Relaxed structures: R-3c Ti2O3(0001) on P-62m TaN(10-10)

2 cells of Ti2O3(0001) on 3 of TaN(10-10), with [1-210] along [1-210]; the film is strained by +2.0% and −1.1% in the plane and −0.4% along its normal. The learned potential PET-MAD placed the film on the substrate, for up to three pairs of terminations. DFT then relaxed up to 6 Å on each side of the interface, with the rest of the substrate held and the rest of the film rigid, and the same atoms of each slab alone.

The interface (27 N, 36 O, 27 Ta and 24 Ti atoms), relaxed in r2SCAN+rVV10:
114
Lattice="0 5.1927 0 -8.7149 0 0 0 0 40.32" pbc="T T F"
Ta -7.262 0.236 7.206
Ta -4.357 0.236 7.206
Ta -1.452 0.236 7.206
N -8.71 1.69 7.181
N -5.805 1.69 7.181
N -2.9 1.69 7.181
N -8.713 4.234 8.132
N -5.808 4.234 8.132
N -2.903 4.234 8.132
Ta -7.26 2.652 8.471
Ta -4.355 2.652 8.471
Ta -1.45 2.652 8.471
Ta -8.714 0 9.999
Ta -5.809 0 9.999
Ta -2.904 0 9.999
N -8.713 2.042 9.965
N -5.808 2.042 9.965
N -2.903 2.042 9.965
Ta -7.262 2.595 11.477
Ta -4.357 2.595 11.477
Ta -1.452 2.595 11.477
N -5.81 4.173 11.755
N -2.905 4.173 11.755
N 0 4.173 11.755
N -5.81 1.577 12.72
N -2.905 1.577 12.72
N 0 1.577 12.72
Ta -7.262 0 12.987
Ta -4.357 0 12.987
Ta -1.452 0 12.987
Ta -8.709 2.601 14.485
Ta -5.816 2.602 14.48
Ta -2.902 2.603 14.467
N -8.709 4.64 14.484
N -5.816 4.639 14.486
N -2.906 4.638 14.473
Ta -7.262 0.013 16.003
Ta -4.363 0.003 15.982
Ta -1.448 0.007 15.979
N -8.7 1.59 16.25
N -5.822 1.585 16.235
N -2.901 1.571 16.196
N -8.709 4.208 17.237
N -2.912 4.158 17.189
N -5.822 4.203 17.268
Ta -4.362 2.585 17.439
Ta -1.447 2.601 17.467
Ta -7.251 2.611 17.552
N -2.904 1.952 18.8
N -5.732 2.02 18.948
N -0.032 2.118 18.932
Ta -0.067 0.142 18.964
Ta -2.92 5.151 18.957
Ta -5.853 0.037 19.072
Ti -4.173 2.008 20.227
Ti -0.298 3.186 20.51
O -6.138 0.133 21.092
O -3.033 0.306 21.051
O -0.239 5.149 21.06
O -2.045 2.817 21.251
O -7.353 2.937 21.374
O -4.725 3.119 21.596
Ti -7.624 1.185 22.082
Ti -1.543 1.201 22.237
Ti -3.186 3.969 22.341
Ti -6.161 3.885 22.513
O -0.194 2.038 23.526
O -6.179 2.072 23.548
O -1.745 4.742 23.486
O -7.52 4.891 23.529
O -3.142 2.284 23.563
O -4.586 4.77 23.55
Ti -4.58 1.346 24.469
Ti -0.261 3.865 24.487
Ti -7.552 1.322 24.834
Ti -3.162 3.908 24.83
O -0.255 0.323 25.801
O -5.994 0.488 25.804
O -3.234 0.488 25.793
O -4.612 2.919 25.801
O -7.591 3.085 25.793
O -1.637 3.084 25.804
Ti -1.698 1.318 26.786
Ti -6.055 3.914 26.786
Ti -4.622 1.306 27.099
Ti -0.265 3.902 27.099
O -3.087 2.131 28.092
O -0.328 2.134 28.079
O -6.066 2.299 28.082
O -7.445 4.727 28.092
O -4.686 4.731 28.079
O -1.709 4.895 28.082
Ti -7.504 1.301 29.09
Ti -3.147 3.898 29.09
Ti -1.708 1.319 29.372
Ti -6.066 3.916 29.372
O -6.058 0.502 30.347
O -1.7 3.098 30.347
O -3.17 0.366 30.388
O -0.182 0.453 30.398
O -7.527 2.963 30.388
O -4.54 3.049 30.398
Ti -4.622 1.335 31.472
Ti -0.265 3.932 31.472
Ti -7.455 1.327 31.614
Ti -3.097 3.923 31.614
O -3.178 2.19 32.625
O -0.203 2.287 32.642
O -7.536 4.786 32.625
O -4.56 4.883 32.642
O -5.981 2.182 32.677
O -1.623 4.778 32.677
Ti -1.667 1.342 33.13
Ti -6.024 3.939 33.13

The strained slab of R-3c Ti2O3(0001) alone (36 O and 24 Ti atoms), relaxed in r2SCAN+rVV10:
60
Lattice="0 5.1927 0 -8.7149 0 0 0 0 25.6" pbc="T T F"
Ti -4.339 1.312 6.621
Ti -8.697 3.908 6.621
O -5.819 0.345 7.092
O -2.818 0.418 7.104
O -0.035 0.491 7.107
O -1.462 2.942 7.092
O -7.176 3.014 7.104
O -4.393 3.087 7.107
Ti -7.251 1.284 8.135
Ti -2.894 3.88 8.135
Ti -1.455 1.314 8.306
Ti -5.813 3.91 8.306
O -8.673 2.122 9.384
O -5.876 2.166 9.375
O -2.862 2.273 9.402
O -4.315 4.719 9.384
O -1.519 4.762 9.375
O -7.219 4.869 9.402
Ti -4.341 1.31 10.362
Ti -8.698 3.907 10.362
Ti -7.276 1.32 10.683
Ti -2.919 3.917 10.683
O -8.707 0.33 11.659
O -5.732 0.495 11.663
O -2.972 0.495 11.651
O -4.35 2.926 11.659
O -7.329 3.092 11.651
O -1.375 3.091 11.663
Ti -1.435 1.325 12.645
Ti -5.793 3.921 12.645
Ti -4.36 1.313 12.957
Ti -0.002 3.909 12.957
O -0.066 2.141 13.938
O -5.804 2.306 13.941
O -4.423 4.737 13.938
O -1.446 4.902 13.941
O -2.825 2.138 13.95
O -7.182 4.734 13.95
Ti -7.242 1.308 14.948
Ti -2.885 3.905 14.948
Ti -1.446 1.327 15.23
Ti -5.803 3.923 15.23
O -2.907 0.373 16.246
O -5.796 0.509 16.205
O -7.265 2.97 16.246
O -1.438 3.105 16.205
O -8.635 0.46 16.257
O -4.277 3.056 16.257
Ti -4.36 1.343 17.331
Ti -0.003 3.939 17.331
Ti -7.192 1.334 17.473
Ti -2.835 3.93 17.473
O -5.718 2.189 18.536
O -2.916 2.197 18.483
O -8.655 2.294 18.5
O -7.273 4.793 18.483
O -1.361 4.785 18.536
O -4.298 4.89 18.5
Ti -1.405 1.349 18.989
Ti -5.762 3.946 18.989

The interface (27 N, 36 O, 27 Ta and 24 Ti atoms), relaxed in r2SCAN+rVV10:
114
Lattice="0 5.1927 0 -8.7149 0 0 0 0 40.32" pbc="T T F"
N -8.71 4.114 6.91
N -5.805 4.114 6.91
N -2.9 4.114 6.91
Ta -7.257 2.806 7.291
Ta -4.353 2.806 7.291
Ta -1.447 2.806 7.291
Ta -8.714 0.018 8.566
Ta -5.809 0.018 8.566
Ta -2.904 0.018 8.566
N -8.711 2.041 8.655
N -5.806 2.041 8.655
N -2.901 2.041 8.655
Ta -7.261 2.6 10.158
Ta -4.356 2.6 10.158
Ta -1.451 2.6 10.158
N -5.809 4.197 10.36
N -2.904 4.197 10.36
N 0.001 4.197 10.36
N -5.809 1.585 11.387
N -2.904 1.585 11.387
N 0.001 1.585 11.387
Ta -7.262 0.003 11.628
Ta -4.357 0.003 11.628
Ta -1.452 0.003 11.628
Ta -5.81 2.596 13.14
Ta -2.905 2.596 13.14
Ta 0 2.596 13.14
N -5.81 4.636 13.14
N -2.905 4.636 13.14
N 0 4.636 13.14
Ta -7.261 5.191 14.64
Ta -4.359 5.19 14.64
Ta -1.453 5.185 14.645
N -5.809 1.577 14.892
N -2.907 1.567 14.891
N 0 1.569 14.885
N -5.81 4.196 15.877
N -2.903 4.174 15.888
N -0.003 4.179 15.888
Ta -7.264 2.601 16.111
Ta -4.356 2.598 16.123
Ta -1.453 2.581 16.113
N -8.699 2.005 17.578
N -2.929 1.997 17.615
N -5.811 2.119 17.587
Ta -5.815 0.064 17.678
Ta -2.914 5.135 17.704
Ta -8.707 5.151 17.712
Ta -1.439 2.458 19.027
Ta -7.239 2.666 19.091
Ta -4.416 2.713 19.107
N -2.799 4.001 19.397
N -0.1 3.97 19.387
N -5.816 4.203 19.383
Ti -1.419 5.046 20.391
Ti -5.806 0.8 20.555
O -4.301 2.046 21.235
O -1.531 1.758 21.3
O -7.274 2.155 21.318
O -8.676 4.702 21.753
O -2.884 4.75 21.771
O -5.856 4.612 21.904
Ti -8.67 1.266 22.468
Ti -4.294 3.755 22.472
Ti -2.879 1.232 22.678
Ti -7.335 3.784 22.697
O -4.326 0.226 23.818
O -7.359 0.401 23.818
O -1.401 0.474 23.82
O -8.698 2.82 23.795
O -5.743 2.91 23.776
O -2.992 2.903 23.793
Ti -5.788 1.184 24.743
Ti -1.445 3.833 24.745
Ti -0.036 1.204 25.1
Ti -4.366 3.797 25.073
O -7.195 2.025 26.063
O -4.435 2.025 26.052
O -1.456 2.19 26.06
O -2.838 4.622 26.063
O -0.078 4.621 26.052
O -5.813 4.787 26.06
Ti -2.899 1.195 27.045
Ti -7.256 3.791 27.045
Ti -5.823 1.207 27.358
Ti -1.466 3.803 27.358
O -7.267 0.214 28.341
O -1.529 0.379 28.338
O -2.91 2.81 28.341
O -5.887 2.975 28.338
O -4.288 0.382 28.351
O -8.646 2.979 28.351
Ti -8.705 1.211 29.349
Ti -4.348 3.808 29.349
Ti -2.909 1.193 29.631
Ti -7.266 3.79 29.631
O -7.259 2.011 30.606
O -4.371 2.146 30.647
O -2.901 4.607 30.606
O -0.013 4.743 30.647
O -1.383 2.06 30.657
O -5.741 4.656 30.657
Ti -5.823 1.177 31.731
Ti -1.466 3.774 31.731
Ti -8.655 1.186 31.873
Ti -4.298 3.783 31.873
O -1.404 0.226 32.901
O -7.182 0.331 32.936
O -4.379 0.323 32.884
O -5.761 2.822 32.901
O -2.824 2.927 32.936
O -0.022 2.919 32.884
Ti -2.868 1.17 33.389
Ti -7.226 3.767 33.389

The interface (27 N, 36 O, 27 Ta and 24 Ti atoms), relaxed in r2SCAN+rVV10:
114
Lattice="0 5.1927 0 -8.7149 0 0 0 0 40.32" pbc="T T F"
Ta -8.708 2.646 7.174
Ta -5.803 2.646 7.174
Ta -2.898 2.646 7.174
N -8.712 4.528 7.311
N -5.807 4.528 7.311
N -2.902 4.528 7.311
Ta -7.259 5.159 8.668
Ta -4.354 5.159 8.668
Ta -1.449 5.159 8.668
N -8.711 1.628 8.893
N -5.806 1.628 8.893
N -2.901 1.628 8.893
N -8.712 4.198 9.979
N -5.807 4.198 9.979
N -2.902 4.198 9.979
Ta -7.26 2.612 10.203
Ta -4.355 2.612 10.203
Ta -1.45 2.612 10.203
Ta -8.713 0.012 11.719
Ta -5.808 0.012 11.719
Ta -2.903 0.012 11.719
N -8.713 2.032 11.697
N -5.808 2.032 11.697
N -2.903 2.032 11.697
Ta -7.262 2.596 13.209
Ta -4.357 2.596 13.209
Ta -1.452 2.596 13.209
N -5.81 4.173 13.476
N -2.905 4.173 13.476
N 0 4.173 13.476
N -5.811 1.582 14.441
N -2.905 1.582 14.445
N -0.001 1.585 14.451
Ta -7.263 0.005 14.699
Ta -4.356 0.001 14.703
Ta -1.454 0 14.704
Ta -5.801 2.589 16.22
Ta -2.907 2.587 16.221
Ta -0.012 2.587 16.241
N -5.794 4.624 16.189
N -2.908 4.628 16.196
N -0.013 4.623 16.189
Ta -7.267 0.018 17.649
Ta -4.352 5.182 17.697
Ta -1.451 5.183 17.692
N -5.759 1.579 17.991
N -2.91 1.559 17.999
N -0.045 1.579 18.049
N -2.887 4.17 18.878
N -8.633 4.216 18.963
N -5.897 4.21 18.955
Ta -7.231 2.584 19.131
Ta -1.519 2.703 19.149
Ta -4.327 2.676 19.171
Ti -7.264 5.056 20.441
O -1.302 2.918 21.177
O -4.413 3.077 21.197
O -7.343 3.22 21.166
O -0.143 0.476 21.29
O -2.97 0.131 21.441
O -5.712 0.156 21.497
Ti -2.911 1.976 21.744
Ti -5.951 1.989 21.98
Ti -8.482 2.061 22.316
Ti -1.378 4.622 22.286
Ti -4.422 4.604 22.56
O -1.468 1.106 23.431
O -4.347 1.274 23.39
O -2.803 3.615 23.409
O -5.77 3.532 23.538
O -0.015 3.754 23.505
O -7.168 1.225 23.554
Ti -7.201 4.578 24.508
Ti -2.837 1.972 24.589
Ti -5.806 1.982 24.819
Ti -1.41 4.584 24.785
O -8.604 0.202 25.808
O -5.844 0.202 25.797
O -2.865 0.368 25.805
O -4.247 2.799 25.808
O -1.486 2.798 25.797
O -7.222 2.964 25.805
Ti -8.665 1.969 26.79
Ti -4.308 4.565 26.79
Ti -2.875 1.98 27.103
Ti -7.232 4.577 27.103
O -4.319 0.988 28.087
O -7.295 1.152 28.084
O -1.34 1.156 28.096
O -8.676 3.584 28.087
O -2.938 3.749 28.084
O -5.697 3.752 28.096
Ti -5.757 1.985 29.094
Ti -1.399 4.581 29.094
Ti -8.675 1.967 29.376
Ti -4.318 4.563 29.376
O -8.668 0.188 30.351
O -2.792 0.237 30.403
O -5.78 0.324 30.392
O -7.149 2.834 30.403
O -4.311 2.785 30.351
O -1.422 2.92 30.392
Ti -2.875 1.951 31.477
Ti -7.232 4.547 31.477
Ti -5.707 1.96 31.618
Ti -1.349 4.556 31.618
O -7.17 1 32.646
O -1.431 1.097 32.629
O -2.813 3.596 32.646
O -5.788 3.693 32.629
O -4.233 1.104 32.681
O -8.591 3.701 32.681
Ti -8.634 1.944 33.134
Ti -4.277 4.54 33.134
